Relaxed structures from a DFT study of a C dangling bond (backed by three Si, a C adatom over a second-layer C) near the interface of nitrided SiO2 on the polar faces of 4H-SiC

They can include metastable forms and reference structures, such as a clean host or a free molecule. Learned potentials proposed many of the starting structures, and made any amorphous part.

A periodic cell (C83H2N13O62Si122, charge -1), relaxed in r2SCAN:
282
Lattice="11.0972 0 0 -0.4268 11.089 0 -0.4669 -0.38 26.8402" pbc="T T T"
C 7.989 0.709 0.547
C 2.03 2.066 0.716
C 3.288 7.292 0.692
C 0.209 7.954 0.683
C 10.133 2.946 0.799
C 6.342 6.521 0.753
N 5.009 1.384 0.925
C 1.219 5.064 0.865
N 8.378 8.793 0.887
N 5.409 9.572 0.866
N 2.454 10.257 0.942
N 10.547 10.977 0.898
N 7.098 3.614 0.972
N 4.197 4.291 0.973
N 9.253 5.83 1.005
Si 9.732 1.142 1.313
Si 5.03 7.859 1.281
Si 1.997 8.557 1.331
Si 10.049 9.295 1.298
Si 7.107 10.014 1.258
Si 1.581 0.331 1.365
Si 6.684 1.909 1.356
Si 3.761 2.595 1.366
Si 0.767 3.339 1.429
Si 8.78 4.142 1.435
Si 5.845 4.783 1.439
Si 2.947 5.521 1.429
Si 8.051 7.082 1.404
Si 4.143 10.764 1.365
Si -0.155 6.256 1.467
C 9.688 1.14 3.215
C 6.714 1.863 3.244
C 4.998 7.779 3.196
C 1.997 8.503 3.227
C 10.13 9.246 3.21
C 7.133 10.036 3.186
C 4.147 10.74 3.25
C 1.582 0.385 3.251
C 3.717 2.598 3.26
C 0.75 3.341 3.293
C 8.836 4.095 3.299
C 5.86 4.835 3.302
C 2.887 5.57 3.295
C -0.115 6.294 3.316
C 7.984 7.064 3.277
Si 6.281 0.147 3.883
Si 3.292 0.876 3.896
Si 0.304 1.611 3.89
Si 8.412 2.36 3.894
Si 5.431 3.096 3.904
Si 2.458 3.835 3.917
Si 10.552 4.568 3.926
Si 7.561 5.335 3.925
Si 4.588 6.07 3.908
Si 1.595 6.793 3.91
Si 9.694 7.545 3.908
Si 6.704 8.304 3.862
Si 3.715 9.013 3.866
Si 0.726 9.745 3.877
Si 8.842 10.494 3.85
C 6.282 0.145 5.782
C 3.295 0.88 5.787
C 0.306 1.614 5.778
C 8.418 2.358 5.785
C 5.438 3.1 5.789
C 2.453 3.841 5.797
C 10.555 4.576 5.801
C 7.564 5.332 5.802
C 4.586 6.071 5.792
C 1.593 6.799 5.797
C 9.694 7.545 5.792
C 6.701 8.291 5.768
C 3.717 9.011 5.771
C 0.732 9.744 5.771
C 8.842 10.488 5.754
Si 1.586 0.378 6.405
Si 9.696 1.117 6.401
Si 6.713 1.867 6.422
Si 3.733 2.607 6.417
Si 0.741 3.342 6.414
Si 8.84 4.092 6.412
Si 5.858 4.831 6.425
Si 2.881 5.57 6.419
Si -0.122 6.312 6.415
Si 7.985 7.058 6.422
Si 5.001 7.792 6.42
Si 2.014 8.522 6.425
Si 10.123 9.267 6.416
Si 7.135 10.007 6.411
Si 4.147 10.736 6.417
C 1.59 0.374 8.281
C 9.697 1.114 8.277
C 6.714 1.871 8.308
C 3.739 2.61 8.29
C 0.742 3.344 8.289
C 8.835 4.098 8.279
C 5.856 4.83 8.308
C 2.884 5.571 8.292
C -0.126 6.318 8.287
C 7.989 7.055 8.31
C 5 7.788 8.306
C 2.013 8.523 8.317
C 10.126 9.272 8.306
C 7.135 10.005 8.302
C 4.146 10.736 8.31
Si -0.109 -0.094 8.948
Si 7.996 0.64 8.946
Si 5.004 1.375 8.948
Si 2.041 2.087 8.899
Si 10.099 2.848 8.879
Si 7.14 3.602 8.944
Si 1.17 5.102 8.898
Si 9.275 5.813 8.939
Si 6.279 6.556 8.947
Si 8.42 8.783 8.946
Si 4.151 4.334 8.951
Si 3.295 7.29 8.958
Si 0.299 8.033 8.956
Si 5.428 9.505 8.952
Si 2.436 10.247 8.964
C 10.09 2.847 10.723
C 8.001 0.646 10.839
C 5.001 1.375 10.838
C 2.053 2.076 10.755
C 7.148 3.608 10.834
C 4.155 4.335 10.849
C 1.172 5.114 10.752
C 9.278 5.812 10.834
C 6.283 6.555 10.837
C 8.424 8.791 10.837
C 5.424 9.496 10.849
C -0.101 -0.084 10.851
C 3.288 7.283 10.854
C 0.288 8.031 10.856
C 2.429 10.243 10.871
Si 0.738 3.34 11.169
Si 7.998 7.058 11.443
Si 1.594 0.41 11.535
Si 9.724 1.161 11.469
Si 6.71 1.884 11.454
Si 3.71 2.612 11.48
Si 8.877 4.078 11.463
Si 5.87 4.829 11.482
Si 2.855 5.549 11.49
Si -0.114 6.288 11.496
Si 4.994 7.761 11.496
Si 1.993 8.507 11.492
Si 10.129 9.293 11.491
Si 7.131 10.012 11.467
Si 4.147 10.736 11.475
C 0.74 3.33 12.888
C 6.695 1.896 13.32
C 8.005 7.069 13.302
C 9.741 1.191 13.363
C 3.696 2.624 13.377
C 8.912 4.072 13.377
C 5.905 4.839 13.388
C 2.844 5.519 13.397
C -0.121 6.276 13.422
C 4.981 7.733 13.412
C 1.978 8.493 13.37
C 10.123 9.324 13.4
C 7.124 10.022 13.351
C 4.145 10.719 13.365
C 1.598 0.429 13.521
Si 8.422 2.378 13.946
Si 2.201 3.767 13.93
Si -0.328 4.402 13.949
Si 7.658 5.34 13.928
Si 3.69 8.984 13.937
Si 6.265 0.171 13.954
Si 3.337 0.903 14.018
Si 0.389 1.907 14.003
Si 5.423 3.134 13.992
Si 4.552 5.971 14.047
Si 9.689 7.588 13.96
Si 6.709 8.275 13.974
Si 8.822 10.573 13.964
Si 1.577 6.721 14.064
Si 0.734 9.747 14.092
C 0.824 3.499 15.362
O 7.871 5.49 15.549
H 6.714 8.269 15.455
O 3.649 0.964 15.642
O 8.381 2.206 15.587
O 3.492 8.895 15.559
O 8.562 10.746 15.602
N 6.309 0.414 15.7
O 4.548 5.682 15.691
N 9.497 7.77 15.672
N 5.378 3.108 15.757
N 1.638 6.733 15.834
N 0.76 9.38 15.834
Si 7.931 0.764 16.203
Si 5.062 1.469 16.296
Si 2.141 8.359 16.296
Si 8.93 6.336 16.44
Si 4.991 4.496 16.731
O 10.244 5.412 16.725
Si -0.576 8.695 16.715
Si 0.606 6.071 17.116
O 6.094 5.174 17.727
O 8.157 6.832 17.748
O 0.081 7.561 17.682
O 7.916 0.857 17.787
O 3.907 3.926 17.84
O 2.639 8.347 17.819
O 4.908 1.515 17.915
O 9.828 9.602 17.866
Si 6.833 6.36 18.527
O 1.14 5.555 18.601
Si 3.972 2.576 18.74
O 5.886 7.663 18.724
O 0.213 0.641 18.884
O 2.502 1.95 18.96
Si 9.995 10.415 19.241
Si 7.604 0.344 19.273
Si 2.437 8.816 19.332
O 5.974 10.338 19.323
O 1.996 10.372 19.3
Si 1.692 0.71 19.548
Si 5.481 8.84 19.757
O 8.527 10.729 19.773
O 7.413 5.813 19.932
Si 0.662 6.33 19.975
O 3.894 8.796 20.034
O 10.118 6.193 20.094
O 1.402 7.796 20.062
O 7.421 1.683 20.159
O 4.597 2.784 20.216
O -0.402 9.777 20.601
Si 8.786 5.505 20.73
O 8.903 3.876 20.848
O 1.45 0.817 21.167
O 6.193 8.464 21.156
Si 7.908 2.689 21.337
O 1.165 5.639 21.373
Si 5.109 2.595 21.728
Si 0.21 10.657 21.838
O 6.531 3.362 21.892
O 5.421 1.055 22.157
O 8.567 6.11 22.209
O 7.602 10.421 22.177
O 8.644 1.839 22.512
Si 6.604 9.205 22.511
O 10.533 0.064 22.782
O 3.978 3.106 22.751
O 1.25 9.888 22.821
Si 8.975 0.332 23.01
Si 1.282 5.779 22.969
O 5.323 9.808 23.287
O 2.338 6.916 23.431
O 7.34 8.147 23.44
Si 5.277 0.235 23.544
O 1.827 4.374 23.535
Si 7.729 6.593 23.478
O 6.393 5.692 23.662
O -0.101 6.127 23.726
O 3.718 0.213 23.889
Si 3.177 3.66 24.027
Si 2.031 10.347 24.17
O 8.625 0.017 24.58
O 4.582 7.31 24.678
O 6.139 0.882 24.78
O 4.194 4.675 24.773
Si 5.292 5.856 24.822
O 8.632 6.521 24.799
Si 2.984 7.511 24.78
O 2.565 9.045 24.941
O 1.504 0.127 25.137
O 2.641 2.535 25.062
Si 10.127 6.051 25.087
O -0.056 2.155 25.209
O 8.269 2.376 25.351
Si 7.6 0.873 25.515
O 9.991 4.469 25.461
Si 1.422 1.652 25.682
Si 9.736 2.914 25.822
O 2.53 6.69 26.115
O -0.293 7.151 26.111
O 6.125 5.865 26.202
H 0.798 4.69 26.615

A periodic cell (C83H2N13O62Si122, charge -1), relaxed in r2SCAN:
282
Lattice="11.0972 0 0 -0.4268 11.089 0 -0.4669 -0.38 26.8402" pbc="T T T"
C 7.987 0.703 0.543
C 2.028 2.062 0.714
C 3.287 7.289 0.697
C 0.209 7.949 0.688
C 10.131 2.941 0.797
C 6.342 6.517 0.757
N 5.006 1.379 0.923
C 1.216 5.06 0.864
N 8.376 8.787 0.887
N 5.407 9.567 0.866
N 2.451 10.251 0.941
N 10.545 10.972 0.897
N 7.096 3.61 0.971
N 4.195 4.287 0.972
N 9.252 5.825 1.005
Si 9.73 1.136 1.312
Si 5.029 7.854 1.285
Si 1.995 8.552 1.336
Si 10.047 9.29 1.301
Si 7.105 10.008 1.258
Si 1.578 0.326 1.364
Si 6.682 1.904 1.354
Si 3.759 2.59 1.366
Si 0.765 3.334 1.429
Si 8.778 4.137 1.435
Si 5.843 4.778 1.44
Si 2.945 5.516 1.431
Si 8.05 7.077 1.407
Si 4.14 10.759 1.365
Si -0.157 6.251 1.47
C 1.579 0.381 3.25
C 9.685 1.135 3.213
C 6.712 1.858 3.242
C 4.995 7.774 3.197
C 1.993 8.498 3.229
C 10.127 9.24 3.211
C 7.131 10.03 3.184
C 4.143 10.735 3.248
C 3.713 2.593 3.259
C 0.747 3.335 3.293
C 8.833 4.089 3.299
C 5.857 4.829 3.303
C 2.883 5.565 3.295
C -0.118 6.289 3.317
C 7.982 7.058 3.279
Si 6.278 0.141 3.88
Si 3.288 0.871 3.896
Si 0.301 1.606 3.891
Si 8.409 2.354 3.894
Si 5.427 3.09 3.903
Si 2.454 3.83 3.918
Si 10.549 4.563 3.928
Si 7.559 5.329 3.927
Si 4.583 6.064 3.909
Si 1.592 6.787 3.913
Si 9.692 7.539 3.911
Si 6.701 8.298 3.863
Si 3.712 9.007 3.866
Si 0.723 9.741 3.879
Si 8.839 10.489 3.851
C 6.278 0.138 5.776
C 3.291 0.875 5.786
C 0.302 1.609 5.778
C 8.414 2.352 5.783
C 5.431 3.094 5.788
C 2.448 3.835 5.798
C 10.55 4.571 5.803
C 7.56 5.324 5.804
C 4.579 6.064 5.793
C 1.589 6.792 5.798
C 9.692 7.538 5.795
C 6.697 8.283 5.766
C 3.713 9.005 5.768
C 0.729 9.74 5.772
C 8.839 10.483 5.754
Si 1.583 0.374 6.408
Si 9.693 1.113 6.404
Si 6.708 1.86 6.417
Si 3.726 2.601 6.419
Si 0.737 3.337 6.417
Si 8.837 4.083 6.416
Si 5.853 4.825 6.423
Si 2.874 5.564 6.424
Si -0.124 6.304 6.421
Si 7.982 7.051 6.422
Si 4.996 7.785 6.418
Si 2.009 8.515 6.423
Si 10.12 9.261 6.417
Si 7.131 10 6.406
Si 4.143 10.73 6.412
C 1.586 0.371 8.284
C 9.693 1.11 8.279
C 6.707 1.864 8.297
C 3.729 2.605 8.294
C 0.737 3.339 8.291
C 8.833 4.088 8.286
C 5.849 4.825 8.305
C 2.874 5.563 8.3
C -0.127 6.308 8.296
C 7.985 7.048 8.309
C 4.995 7.78 8.304
C 2.007 8.514 8.312
C 10.122 9.264 8.304
C 7.13 9.996 8.293
C 4.141 10.728 8.301
Si 7.988 0.631 8.937
Si 4.999 1.366 8.936
Si 2.026 2.088 8.911
Si 10.106 2.841 8.893
Si 7.131 3.593 8.933
Si 1.162 5.084 8.92
Si 9.271 5.809 8.94
Si 6.275 6.55 8.944
Si 8.416 8.778 8.944
Si 5.423 9.499 8.945
Si -0.114 -0.101 8.951
Si 4.145 4.331 8.951
Si 3.288 7.284 8.957
Si 0.296 8.027 8.957
Si 2.431 10.237 8.959
C 10.098 2.837 10.744
C -0.106 -0.092 10.846
C 7.988 0.635 10.82
C 4.996 1.365 10.82
C 2.035 2.076 10.773
C 7.134 3.599 10.818
C 1.161 5.082 10.787
C 9.274 5.808 10.836
C 6.28 6.551 10.835
C 8.417 8.787 10.833
C 5.416 9.489 10.838
C 4.15 4.334 10.852
C 3.282 7.277 10.855
C 0.285 8.026 10.857
C 2.425 10.229 10.855
Si 0.725 3.3 11.283
Si 6.704 1.872 11.438
Si 3.71 2.598 11.45
Si 8.86 4.065 11.431
Si 7.995 7.059 11.442
Si 1.594 0.4 11.536
Si 9.71 1.144 11.47
Si 5.868 4.828 11.475
Si 2.849 5.551 11.493
Si -0.114 6.289 11.495
Si 4.99 7.76 11.489
Si 1.988 8.504 11.498
Si 10.122 9.291 11.493
Si 7.121 10.008 11.461
Si 4.136 10.727 11.461
C 0.78 3.521 12.995
C 9.693 1.162 13.322
C 6.685 1.893 13.305
C 3.72 2.607 13.338
C 8.868 4.061 13.33
C 8.001 7.074 13.307
C 7.107 10.015 13.34
C 4.138 10.718 13.349
C 1.622 0.395 13.447
C 5.906 4.846 13.39
C 2.873 5.558 13.428
C -0.138 6.323 13.447
C 4.984 7.742 13.403
C 1.971 8.486 13.384
C 10.111 9.33 13.396
Si 2.354 3.796 13.836
Si 10.624 4.504 13.833
Si 6.25 0.166 13.94
Si 8.421 2.347 13.914
Si 7.655 5.347 13.92
Si 3.688 8.99 13.926
Si 3.312 0.89 13.979
Si 5.435 3.134 13.977
Si 9.674 7.627 13.966
Si 6.702 8.287 13.968
Si 8.806 10.573 13.985
Si 4.581 6.003 14.056
Si 1.577 6.745 14.084
Si 0.717 9.779 14.106
Si 0.204 1.259 14.521
C 0.682 3.158 14.506
H 6.705 8.261 15.45
O 7.96 5.46 15.537
O 3.598 0.992 15.615
O 8.368 2.188 15.56
O 3.53 8.906 15.558
O 8.412 10.677 15.607
N 6.253 0.432 15.686
N 5.351 3.123 15.742
O 4.586 5.72 15.702
N 9.522 7.781 15.686
N 0.797 9.375 15.843
N 1.662 6.751 15.871
Si 7.874 0.762 16.192
Si 5.014 1.481 16.273
Si 2.179 8.391 16.295
Si 9.006 6.318 16.429
Si 5.009 4.513 16.725
O 10.37 5.423 16.695
Si -0.577 8.768 16.707
Si 0.626 6.228 17.174
O 6.126 5.168 17.723
O 0.044 7.654 17.735
O 7.871 0.9 17.777
O 3.911 3.955 17.834
O 8.241 6.753 17.762
O 2.637 8.369 17.83
O 9.805 9.687 17.835
O 4.878 1.53 17.897
Si 6.883 6.347 18.52
O 1.166 5.635 18.615
Si 3.986 2.607 18.743
O 5.963 7.676 18.693
O 0.262 0.677 18.873
O 2.511 1.998 18.985
Si 10.009 10.474 19.22
Si 7.608 0.386 19.268
Si 2.472 8.843 19.346
O 6.01 10.346 19.33
O 2.055 10.408 19.33
Si 1.725 0.737 19.565
Si 5.532 8.838 19.739
O 8.984 -0.266 19.769
O 7.431 5.817 19.943
Si 0.683 6.374 20.014
O 3.943 8.783 20.012
O 10.142 6.214 20.12
O 1.432 7.835 20.094
O 7.409 1.721 20.158
O 4.629 2.817 20.209
O -0.391 9.809 20.572
Si 8.804 5.52 20.747
O 8.923 3.89 20.865
O 6.232 8.45 21.141
O 1.459 0.836 21.18
Si 7.916 2.708 21.345
O 1.19 5.655 21.388
Si 5.123 2.619 21.729
Si 0.215 10.667 21.83
O 6.544 3.384 21.909
O 5.429 1.075 22.148
O 8.576 6.128 22.222
O 7.612 10.424 22.161
O 8.649 1.842 22.509
Si 6.614 9.208 22.497
O 3.979 3.122 22.743
O 10.537 0.065 22.775
O 1.251 9.887 22.81
Si 8.978 0.333 23.003
Si 1.291 5.785 22.989
O 5.32 9.813 23.247
O 2.345 6.923 23.442
O 7.34 8.161 23.448
Si 5.28 0.239 23.526
O 1.83 4.376 23.546
Si 7.731 6.608 23.489
O 6.397 5.704 23.664
O -0.099 6.129 23.731
O 3.719 0.217 23.864
Si 3.183 3.662 24.03
Si 2.034 10.352 24.157
O 8.625 0.012 24.57
O 4.589 7.317 24.688
O 6.141 0.871 24.769
O 4.2 4.678 24.773
Si 5.297 5.861 24.827
O 8.635 6.533 24.808
Si 2.991 7.521 24.789
O 2.575 9.057 24.936
O 1.508 0.131 25.124
O 2.648 2.533 25.06
Si 10.126 6.051 25.093
O -0.053 2.158 25.206
O 8.27 2.368 25.347
Si 7.601 0.865 25.511
O 9.983 4.468 25.456
Si 1.425 1.653 25.68
Si 9.735 2.91 25.821
O 2.53 6.698 26.118
O -0.288 7.146 26.116
O 6.129 5.864 26.205
H 0.794 4.686 26.614

A periodic cell (C83H2N13O62Si122, net moment 1 μB), relaxed in r2SCAN:
282
Lattice="11.0972 0 0 -0.4268 11.089 0 -0.4669 -0.38 26.8402" pbc="T T T"
C 7.986 0.702 0.547
C 2.027 2.059 0.716
C 3.286 7.288 0.696
C 0.208 7.948 0.688
C 10.129 2.94 0.799
C 6.341 6.515 0.757
N 5.005 1.378 0.926
C 1.215 5.058 0.866
N 8.375 8.786 0.889
N 5.405 9.566 0.869
N 2.45 10.25 0.944
N 10.543 10.971 0.9
N 7.095 3.608 0.974
N 4.193 4.284 0.975
N 9.25 5.824 1.009
Si 9.729 1.135 1.31
Si 5.027 7.853 1.282
Si 1.994 8.551 1.333
Si 10.046 9.289 1.297
Si 7.104 10.008 1.256
Si 1.577 0.325 1.362
Si 6.681 1.902 1.353
Si 3.757 2.588 1.364
Si 0.764 3.332 1.427
Si 8.777 4.136 1.433
Si 5.842 4.777 1.438
Si 2.944 5.515 1.428
Si 8.049 7.076 1.405
Si 4.139 10.758 1.363
Si -0.158 6.25 1.468
C 9.684 1.134 3.215
C 6.71 1.857 3.245
C 4.994 7.773 3.199
C 1.992 8.497 3.231
C 10.126 9.239 3.212
C 7.129 10.029 3.187
C 1.578 0.378 3.252
C 3.713 2.591 3.261
C 0.746 3.334 3.295
C 8.832 4.088 3.301
C 5.856 4.828 3.304
C 2.882 5.564 3.296
C -0.119 6.287 3.319
C 7.98 7.057 3.281
C 4.142 10.733 3.251
Si 8.838 10.487 3.847
Si 6.277 0.14 3.879
Si 3.287 0.869 3.893
Si 0.3 1.605 3.887
Si 8.407 2.353 3.891
Si 5.426 3.089 3.901
Si 2.454 3.829 3.915
Si 10.547 4.561 3.924
Si 7.557 5.328 3.923
Si 4.583 6.063 3.906
Si 1.591 6.787 3.909
Si 9.691 7.538 3.907
Si 6.7 8.298 3.861
Si 3.711 9.006 3.864
Si 0.722 9.739 3.875
C 6.276 0.138 5.782
C 3.291 0.873 5.788
C 0.301 1.607 5.78
C 8.413 2.351 5.785
C 5.432 3.093 5.79
C 2.448 3.834 5.799
C 10.549 4.569 5.804
C 7.558 5.324 5.805
C 4.58 6.063 5.795
C 1.588 6.791 5.8
C 9.689 7.537 5.795
C 6.696 8.283 5.771
C 3.712 9.004 5.773
C 0.728 9.737 5.774
C 8.837 10.481 5.756
Si 1.582 0.371 6.4
Si 9.69 1.111 6.395
Si 6.707 1.86 6.416
Si 3.727 2.6 6.412
Si 0.736 3.335 6.41
Si 8.834 4.084 6.408
Si 5.853 4.824 6.421
Si 2.876 5.563 6.416
Si -0.127 6.304 6.412
Si 7.979 7.05 6.418
Si 4.995 7.784 6.417
Si 2.009 8.514 6.421
Si 10.118 9.259 6.411
Si 7.129 9.999 6.405
Si 4.142 10.729 6.412
C 1.585 0.367 8.283
C 9.691 1.107 8.277
C 6.707 1.863 8.307
C 3.733 2.604 8.293
C 0.737 3.338 8.293
C 8.829 4.09 8.283
C 5.849 4.823 8.311
C 2.878 5.563 8.297
C -0.131 6.31 8.291
C 7.982 7.047 8.312
C 4.994 7.779 8.31
C 2.007 8.513 8.321
C 10.12 9.262 8.306
C 7.128 9.996 8.302
C 4.141 10.728 8.31
Si -0.115 -0.104 8.937
Si 7.987 0.631 8.935
Si 4.999 1.367 8.94
Si 2.034 2.082 8.893
Si 10.096 2.84 8.873
Si 7.132 3.594 8.937
Si 4.146 4.328 8.949
Si 1.164 5.095 8.896
Si 9.268 5.807 8.934
Si 6.273 6.549 8.945
Si 8.413 8.774 8.941
Si 5.421 9.497 8.947
Si 3.289 7.282 8.956
Si 0.293 8.024 8.952
Si 2.431 10.237 8.955
C 10.09 2.84 10.728
C -0.108 -0.094 10.844
C 7.989 0.636 10.834
C 4.994 1.368 10.836
C 2.044 2.073 10.76
C 7.139 3.599 10.832
C 1.166 5.106 10.762
C 9.272 5.805 10.837
C 6.276 6.548 10.841
C 8.416 8.782 10.836
C 5.416 9.487 10.849
C 4.149 4.331 10.858
C 3.281 7.275 10.864
C 0.281 8.022 10.861
C 2.425 10.232 10.869
Si 0.734 3.336 11.171
Si 9.709 1.145 11.443
Si 6.701 1.875 11.446
Si 8.864 4.069 11.442
Si 7.99 7.051 11.442
Si 1.591 0.395 11.508
Si 3.709 2.602 11.466
Si 5.866 4.825 11.482
Si 2.849 5.546 11.491
Si -0.121 6.283 11.491
Si 4.988 7.755 11.497
Si 1.986 8.498 11.492
Si 10.119 9.284 11.482
Si 7.121 10.002 11.46
Si 4.142 10.729 11.468
C 0.737 3.33 12.909
C 9.724 1.172 13.342
C 6.687 1.887 13.316
C 7.998 7.063 13.307
C 7.111 10.012 13.348
C 3.696 2.613 13.375
C 8.897 4.056 13.362
C 5.905 4.836 13.397
C 2.832 5.512 13.427
C -0.128 6.264 13.444
C 4.971 7.728 13.42
C 1.97 8.487 13.377
C 10.114 9.317 13.393
C 4.138 10.716 13.36
C 1.594 0.415 13.502
Si 0.353 1.82 13.911
Si 8.407 2.363 13.936
Si 2.243 3.751 13.889
Si -0.392 4.41 13.903
Si 7.659 5.337 13.932
Si 3.685 8.986 13.938
Si 6.257 0.164 13.956
Si 3.336 0.891 14.018
Si 5.428 3.131 13.998
Si 9.675 7.59 13.966
Si 6.7 8.268 13.98
Si 8.804 10.555 13.956
Si 4.556 5.97 14.062
Si 1.57 6.734 14.09
Si 0.72 9.742 14.082
C 0.738 3.329 15.145
O 7.945 5.459 15.547
H 6.711 8.261 15.461
O 3.642 0.971 15.641
O 8.388 2.196 15.575
O 3.488 8.941 15.562
O 8.556 10.742 15.592
N 6.304 0.413 15.7
O 4.553 5.684 15.702
N 9.503 7.779 15.677
N 5.378 3.108 15.759
N 0.739 9.424 15.829
N 1.638 6.791 15.867
Si 7.926 0.759 16.205
Si 5.06 1.469 16.304
Si 2.136 8.432 16.305
Si 8.987 6.322 16.44
Si 5.012 4.5 16.741
O 10.354 5.441 16.699
Si -0.617 8.77 16.712
Si 0.615 6.236 17.18
O 6.127 5.176 17.718
O 0.037 7.671 17.726
O 7.918 0.87 17.784
O 3.919 3.936 17.841
O 8.228 6.775 17.764
O 2.6 8.417 17.831
O 9.763 9.68 17.842
O 4.91 1.522 17.921
Si 6.877 6.351 18.532
O 1.163 5.647 18.612
O 5.957 7.677 18.696
O 0.28 0.646 18.836
Si 3.996 2.594 18.761
O 2.519 1.987 18.979
Si 10.011 10.466 19.229
Si 7.622 0.384 19.287
O 6.026 10.341 19.333
Si 2.469 8.851 19.367
O 2.073 10.418 19.377
Si 1.722 0.739 19.575
Si 5.536 8.837 19.749
O 9.002 -0.247 19.799
O 7.435 5.809 19.942
Si 0.684 6.371 20.025
O 3.947 8.774 20.007
O 7.411 1.732 20.149
O 10.142 6.213 20.118
O 1.431 7.832 20.097
O 4.629 2.814 20.224
O -0.38 9.801 20.569
Si 8.806 5.519 20.755
O 8.927 3.891 20.872
O 6.231 8.444 21.148
O 1.418 0.858 21.178
Si 7.919 2.708 21.35
O 1.192 5.648 21.391
Si 5.128 2.616 21.745
Si 0.209 10.668 21.834
O 6.548 3.383 21.915
O 5.434 1.071 22.153
O 8.574 6.138 22.222
O 7.593 10.425 22.165
O 8.653 1.835 22.506
Si 6.604 9.203 22.508
O 10.525 0.04 22.78
O 3.984 3.118 22.756
O 1.261 9.899 22.8
Si 8.97 0.325 23.006
Si 1.293 5.78 22.994
O 5.306 9.806 23.252
O 2.348 6.919 23.442
Si 5.277 0.236 23.532
Si 7.729 6.609 23.494
O 7.335 8.162 23.459
O 1.83 4.371 23.55
O 6.396 5.703 23.666
O -0.098 6.127 23.732
O 3.716 0.224 23.869
Si 3.184 3.66 24.039
Si 2.035 10.354 24.158
O 8.621 0.008 24.574
O 4.589 7.316 24.697
O 6.138 0.866 24.775
O 4.199 4.679 24.782
Si 5.296 5.86 24.829
O 8.635 6.531 24.811
Si 2.991 7.521 24.789
O 2.572 9.056 24.933
O 1.504 0.128 25.126
O 2.648 2.532 25.07
Si 10.126 6.049 25.093
O -0.055 2.156 25.208
O 8.267 2.366 25.349
Si 7.598 0.864 25.512
O 9.983 4.467 25.46
Si 1.423 1.65 25.679
Si 9.733 2.909 25.82
O 2.525 6.699 26.119
O -0.288 7.144 26.118
O 6.132 5.861 26.208
H 0.793 4.684 26.616
